Relaxed point defects in Mg2AsSbRb2 (P4mm)

Each is one defect in a periodic cell, named by the atoms that it adds and removes. Nearby atoms may have rearranged, and its site needn't be the most stable one. Unless it was free, the lattice is the bulk crystal's, which may come from another functional.

One Mg vacancy (As18Mg35Rb36Sb18, charge -2), relaxed in r2SCAN:
107
Lattice="0 14.2431 -8.358 14.2431 0 -8.358 -14.2431 0 -8.358" pbc="T T T"
As -0.28 14.238 -23.584
Rb 0.022 9.518 -19.913
Rb -4.729 14.238 -19.879
Rb -0.016 14.236 -19.896
Rb 4.765 14.237 -19.895
Sb -2.375 7.119 -18.412
Sb 2.374 7.156 -18.419
Sb -7.093 11.877 -18.403
Sb -2.356 11.855 -18.41
Sb 2.375 11.875 -18.432
Sb 7.103 11.854 -18.408
Mg 0.036 2.233 -16.76
Mg -2.358 4.719 -16.768
Mg 2.374 4.726 -16.812
Mg -4.748 7.115 -16.766
Mg 0.009 7.106 -16.764
Mg 4.739 7.106 -16.763
Mg -7.139 9.513 -16.768
Mg -2.361 9.488 -16.761
Mg 2.374 9.501 -16.775
Mg 7.109 9.488 -16.76
Mg -4.723 11.868 -16.761
Mg 0.015 11.863 -16.769
Mg 4.733 11.863 -16.767
Mg 9.471 11.869 -16.76
Mg -9.53 12.004 -16.759
Mg -2.336 14.237 -16.76
Mg 2.374 14.237 -16.773
Mg 7.084 14.237 -16.758
Mg -7.036 14.238 -16.692
Mg 11.784 14.238 -16.691
As -4.761 4.746 -15.351
As -0.004 4.736 -15.364
As 4.752 4.736 -15.364
As -9.49 9.488 -15.361
As 9.483 9.484 -15.35
As -4.735 9.484 -15.35
As 0.007 9.494 -15.345
As 4.741 9.494 -15.344
As -4.642 14.237 -15.331
As 0.025 14.236 -15.347
As 4.722 14.237 -15.345
As 9.389 14.237 -15.329
As -9.214 14.238 -15.227
Rb 2.375 2.12 -14.128
Rb -11.868 12.107 -14.128
Rb -7.16 2.355 -13.891
Rb -2.407 2.391 -13.905
Rb 7.156 2.391 -13.905
Rb -11.869 7.137 -13.918
Rb -7.13 7.118 -13.916
Rb -2.364 7.113 -13.916
Rb 2.374 7.094 -13.919
Rb 7.113 7.114 -13.916
Rb 11.878 7.118 -13.917
Rb -7.09 11.841 -13.905
Rb 11.838 11.841 -13.906
Rb -2.336 11.876 -13.89
Rb 2.373 11.86 -13.873
Rb 7.084 11.876 -13.889
Rb 0.023 4.716 -11.553
Rb 4.727 4.715 -11.553
Rb -9.517 9.519 -11.553
Rb -9.508 4.734 -11.49
Rb -4.747 4.742 -11.515
Rb 9.494 4.741 -11.516
Rb -4.747 9.494 -11.515
Rb 0.014 9.5 -11.486
Rb 4.736 9.499 -11.487
Rb 9.495 9.493 -11.515
Rb -4.767 14.238 -11.521
Rb 0.082 14.24 -11.382
Rb 4.667 14.241 -11.383
Sb -11.869 2.434 -10.05
Sb -2.354 2.376 -10.053
Sb 2.374 2.356 -10.075
Sb 7.103 2.377 -10.051
Sb -7.121 7.119 -10.055
Sb -2.373 7.114 -10.054
Sb 2.375 7.077 -10.061
Sb 7.122 7.114 -10.056
Sb 2.375 11.805 -10.05
Sb -7.092 2.356 -10.045
Sb 11.839 2.355 -10.044
Sb -2.403 11.878 -10.044
Mg 2.374 9.508 -8.453
Mg -9.531 2.233 -8.403
Mg -4.722 2.363 -8.405
Mg 0.015 2.367 -8.412
Mg 4.732 2.367 -8.411
Mg 9.47 2.362 -8.403
Mg -7.137 4.719 -8.411
Mg -2.361 4.743 -8.405
Mg 2.374 4.731 -8.42
Mg 7.108 4.744 -8.405
Mg -4.747 7.115 -8.408
Mg 0.01 7.124 -8.407
Mg 4.739 7.124 -8.407
Mg -2.356 9.513 -8.41
Mg 0.036 12.005 -8.401
As -4.734 4.746 -6.993
As 0.007 4.736 -6.988
As 4.741 4.736 -6.988
As -0.004 9.488 -7.003
Rb -2.336 2.354 -5.534
Rb 2.373 2.371 -5.516
Rb 0.015 4.732 -3.132
